Relaxed structures: P-3m1 Mg3Sb2(0001) on R-3m YOF(0001)

3 cells of Mg3Sb2(0001) on 4 of YOF(0001), with [01-10] along [1-210]; the film is strained by −4.1% and −4.1% in the plane and +2.5% along its normal. The learned potential PET-MAD placed the film on the substrate, for up to three pairs of terminations. DFT then relaxed up to 6 Å on each side of the interface, with the rest of the substrate held and the rest of the film rigid, and the same atoms of each slab alone.

The interface (24 F, 36 Mg, 24 O, 24 Sb and 24 Y atoms), relaxed in r2SCAN+rVV10:
132
Lattice="7.5721 0 0 -3.786 6.5576 0 0 0 60.48" pbc="T T F"
F 1.896 1.097 6.662
F 5.682 1.097 6.662
F 0.003 4.375 6.662
F 3.789 4.375 6.662
Y 0 2.186 7.724
Y 3.786 2.186 7.724
Y -1.893 5.464 7.724
Y 1.893 5.464 7.724
O 0.001 0 8.295
O 3.788 0 8.295
O -1.891 3.279 8.295
O 1.895 3.279 8.295
O 0 2.186 9.98
O 3.787 2.186 9.98
O -1.893 5.465 9.98
O 1.894 5.465 9.98
Y -0.001 0.001 10.543
Y 3.785 0.001 10.543
Y -1.894 3.279 10.543
Y 1.892 3.279 10.543
F 1.893 1.093 11.602
F 5.679 1.093 11.602
F 0 4.372 11.602
F 3.786 4.372 11.602
F 0 0 12.959
F 3.786 0 12.959
F -1.893 3.279 12.959
F 1.893 3.279 12.959
Y 1.893 1.093 14.005
Y 5.679 1.093 14.005
Y 0 4.372 14.005
Y 3.786 4.372 14.005
O 0 2.186 14.561
O 3.786 2.186 14.561
O -1.893 5.465 14.561
O 1.893 5.465 14.561
O 1.893 1.093 16.278
O 5.679 1.093 16.278
O 0 4.372 16.278
O 3.786 4.372 16.278
Y 0 2.186 16.833
Y 3.786 2.186 16.833
Y -1.893 5.465 16.833
Y 1.893 5.465 16.833
F 0 0 17.88
F 3.786 0 17.88
F -1.893 3.279 17.88
F 1.893 3.279 17.88
F 0.005 2.175 19.249
F -1.907 5.467 19.249
F 1.9 5.477 19.25
F 3.786 2.186 19.251
Y 0 0.001 20.331
Y -1.897 3.3 20.292
Y 1.877 3.266 20.291
Y 0.019 6.553 20.291
O -0.001 4.373 20.833
O 1.904 1.068 20.875
O 5.697 1.119 20.875
O 3.757 4.375 20.874
O 1.83 3.248 22.534
O -1.891 3.352 22.537
O 0.061 6.522 22.534
O 0 0 22.646
Y 1.937 1.101 23.135
Y 5.651 1.131 23.136
Y 3.767 4.33 23.135
Y 0 4.375 23.124
F 3.785 2.186 23.996
F -0.339 2.302 24.34
F 1.965 5.105 24.345
F -1.609 5.717 24.348
Mg -1.04 2.276 26.326
Mg 2.353 4.516 26.328
Mg -1.282 6.341 26.331
Sb 5.027 0.185 27.233
Sb 1.443 2.132 27.237
Sb 4.92 4.258 27.227
Mg 0.013 0.004 28.911
Mg 3.801 2.192 28.998
Mg 0.015 4.375 28.987
Sb -1.237 2.191 30.622
Sb 2.533 4.385 30.622
Sb -1.252 6.552 30.62
Mg 5.063 0.004 31.706
Mg 1.277 2.19 31.706
Mg -2.509 4.376 31.706
Mg 2.538 0.002 33.575
Mg -1.248 2.188 33.575
Mg 2.538 4.374 33.575
Sb 5.062 0.004 34.658
Sb 1.276 2.19 34.658
Sb -2.51 4.376 34.658
Mg 0.016 0.003 36.335
Mg 3.802 2.189 36.335
Mg 0.016 4.375 36.335
Sb 2.539 0.004 38.008
Sb -1.247 2.19 38.008
Sb 2.539 4.376 38.008
Mg 5.063 0.004 39.092
Mg 1.277 2.19 39.092
Mg -2.509 4.376 39.092
Mg 2.538 0.002 40.961
Mg -1.248 2.188 40.961
Mg 2.538 4.374 40.961
Sb 5.062 0.004 42.044
Sb 1.276 2.19 42.044
Sb -2.51 4.376 42.044
Mg 0.016 0.003 43.721
Mg 3.802 2.189 43.721
Mg 0.016 4.375 43.721
Sb 2.539 0.004 45.394
Sb -1.247 2.19 45.394
Sb 2.539 4.376 45.394
Mg 5.063 0.004 46.478
Mg 1.277 2.19 46.478
Mg -2.509 4.376 46.478
Mg 2.538 0.002 48.347
Mg -1.248 2.188 48.347
Mg 2.538 4.374 48.347
Sb 5.063 0.003 49.433
Sb 1.277 2.189 49.433
Sb -2.509 4.375 49.433
Mg 0.021 0.003 51.068
Mg 3.807 2.189 51.068
Mg 0.02 4.375 51.068
Sb 2.539 0.006 52.795
Sb -1.247 2.192 52.795
Sb 2.539 4.378 52.795
Mg 5.062 0.007 53.714
Mg 1.276 2.193 53.714
Mg -2.51 4.379 53.714

The strained slab of P-3m1 Mg3Sb2(0001) alone (36 Mg and 24 Sb atoms), relaxed in r2SCAN+rVV10:
60
Lattice="7.5721 0 0 -3.786 6.5576 0 0 0 40.96" pbc="T T F"
Mg 2.546 0.007 6.811
Mg -1.24 2.193 6.811
Mg 2.546 4.379 6.811
Sb 5.07 0.007 7.693
Sb 1.284 2.193 7.693
Sb -2.502 4.379 7.693
Mg 0.025 0.007 9.416
Mg 3.811 2.192 9.416
Mg 0.024 4.378 9.416
Sb 2.549 0.007 11.078
Sb -1.237 2.192 11.078
Sb 2.549 4.378 11.078
Mg 5.074 0.007 12.16
Mg 1.288 2.193 12.16
Mg -2.498 4.379 12.16
Mg 2.549 0.005 14.029
Mg -1.237 2.191 14.029
Mg 2.549 4.376 14.029
Sb 5.073 0.007 15.112
Sb 1.287 2.192 15.112
Sb -2.499 4.378 15.112
Mg 0.026 0.006 16.789
Mg 3.813 2.192 16.789
Mg 0.026 4.378 16.789
Sb 2.55 0.006 18.462
Sb -1.237 2.192 18.462
Sb 2.55 4.378 18.462
Mg 5.074 0.007 19.546
Mg 1.288 2.193 19.546
Mg -2.498 4.379 19.546
Mg 2.549 0.005 21.415
Mg -1.237 2.191 21.415
Mg 2.549 4.376 21.415
Sb 5.073 0.007 22.498
Sb 1.287 2.192 22.498
Sb -2.499 4.378 22.498
Mg 0.026 0.006 24.175
Mg 3.813 2.192 24.175
Mg 0.026 4.378 24.175
Sb 2.55 0.006 25.848
Sb -1.237 2.192 25.848
Sb 2.55 4.378 25.848
Mg 5.074 0.007 26.932
Mg 1.288 2.193 26.932
Mg -2.498 4.379 26.932
Mg 2.549 0.005 28.801
Mg -1.237 2.191 28.801
Mg 2.549 4.376 28.801
Sb 5.074 0.006 29.887
Sb 1.288 2.191 29.887
Sb -2.498 4.377 29.887
Mg 0.031 0.006 31.522
Mg 3.817 2.191 31.522
Mg 0.031 4.377 31.522
Sb 2.55 0.008 33.249
Sb -1.236 2.194 33.249
Sb 2.55 4.38 33.249
Mg 5.073 0.01 34.168
Mg 1.287 2.195 34.168
Mg -2.499 4.381 34.168
